Relaxed crystal structures

Ag2CdGeS4 (Pmn21), relaxed in r2SCAN+rVV10:
{"group": "Pmn2_1", "cell": {"a": 7.728, "b": 7.057, "c": 6.633}, "sites": [["Ag", "4b", 0.2407, 0.1747, 0], ["Cd", "2a", 0, 0.3584, 0.478], ["Ge", "2a", 0, 0.6748, 0.9826], ["S", "2a", 0, 0.3819, 0.862], ["S", "2a", 0, 0.6809, 0.3173], ["S", "4b", 0.2326, 0.8335, 0.8759]]}

Rb2GeSe3 (C2/m), relaxed in r2SCAN+rVV10:
{"group": "C2/m", "cell": {"a": 13.769, "b": 7.11, "c": 9.937, "beta": 124.15}, "sites": [["Rb", "4i", 0.0867, 0, 0.368], ["Rb", "4i", 0.3062, 0, 0.1795], ["Ge", "4i", 0.3801, 0, 0.8129], ["Se", "4g", 0, 0.2483, 0], ["Se", "4i", 0.1986, 0, 0.7725], ["Se", "4i", 0.3898, 0, 0.5894]]}

Cs2GeS3 (C2/m), relaxed in r2SCAN+rVV10:
{"group": "C2/m", "cell": {"a": 13.689, "b": 7.158, "c": 9.912, "beta": 124.48}, "sites": [["Cs", "4i", 0.0798, 0, 0.3576], ["Cs", "4i", 0.2997, 0, 0.1835], ["Ge", "4i", 0.3847, 0, 0.819], ["S", "4g", 0, 0.2658, 0], ["S", "4i", 0.2111, 0, 0.7753], ["S", "4i", 0.3912, 0, 0.6065]]}

Cs2GeSe3 (C2/m), relaxed in r2SCAN+rVV10:
{"group": "C2/m", "cell": {"a": 14.068, "b": 7.383, "c": 10.244, "beta": 123.53}, "sites": [["Cs", "4i", 0.0847, 0, 0.3615], ["Cs", "4i", 0.2991, 0, 0.1782], ["Ge", "4i", 0.3844, 0, 0.8168], ["Se", "4g", 0, 0.2582, 0], ["Se", "4i", 0.2053, 0, 0.7722], ["Se", "4i", 0.3941, 0, 0.6001]]}

Rb2GeS3 (C2/m), relaxed in r2SCAN+rVV10:
{"group": "C2/m", "cell": {"a": 13.328, "b": 6.864, "c": 9.581, "beta": 124.89}, "sites": [["Rb", "4i", 0.082, 0, 0.3626], ["Rb", "4i", 0.3059, 0, 0.1844], ["Ge", "4i", 0.3804, 0, 0.8144], ["S", "4g", 0, 0.2552, 0], ["S", "4i", 0.2035, 0, 0.7739], ["S", "4i", 0.3873, 0, 0.5949]]}

BaCu2GeS4 (P3121), relaxed in r2SCAN+rVV10:
{"group": "P3_121", "cell": {"a": 6.196, "c": 15.375}, "sites": [["Ba", "3a", 0.4331, 0, "1/3"], ["Cu", "6c", 0.0682, 0.4196, 0.422], ["Ge", "3b", 0.2888, 0, "5/6"], ["S", "6c", 0.0444, 0.5309, 0.0526], ["S", "6c", 0.0954, 0.7635, 0.4977]]}

KGe3As3 (Pnma), relaxed in r2SCAN+rVV10:
{"group": "Pnma", "cell": {"a": 9.875, "b": 3.817, "c": 18.816}, "sites": [["K", "4c", 0.2367, 0.25, 0.0467], ["Ge", "4c", 0.0075, 0.25, 0.6305], ["Ge", "4c", 0.3267, 0.25, 0.3451], ["Ge", "4c", 0.3984, 0.25, 0.7457], ["As", "4c", 0.0231, 0.25, 0.8688], ["As", "4c", 0.1286, 0.25, 0.4203], ["As", "4c", 0.256, 0.25, 0.2221]]}

RbGe3As3 (Pnma), relaxed in r2SCAN+rVV10:
{"group": "Pnma", "cell": {"a": 9.999, "b": 3.823, "c": 19.118}, "sites": [["Rb", "4c", 0.2265, 0.25, 0.0424], ["Ge", "4c", 0.0181, 0.25, 0.6336], ["Ge", "4c", 0.311, 0.25, 0.342], ["Ge", "4c", 0.4117, 0.25, 0.7446], ["As", "4c", 0.0409, 0.25, 0.8663], ["As", "4c", 0.1156, 0.25, 0.4164], ["As", "4c", 0.2406, 0.25, 0.2209]]}

Cu2ZnGeS4 (I-42m), relaxed in r2SCAN+rVV10:
{"group": "I-42m", "cell": {"a": 5.26, "c": 10.581}, "sites": [["Cu", "4d", 0, 0.5, 0.25], ["Zn", "2a", 0, 0, 0], ["Ge", "2b", 0, 0, 0.5], ["S", "8i", 0.2425, 0.2425, 0.3728]]}
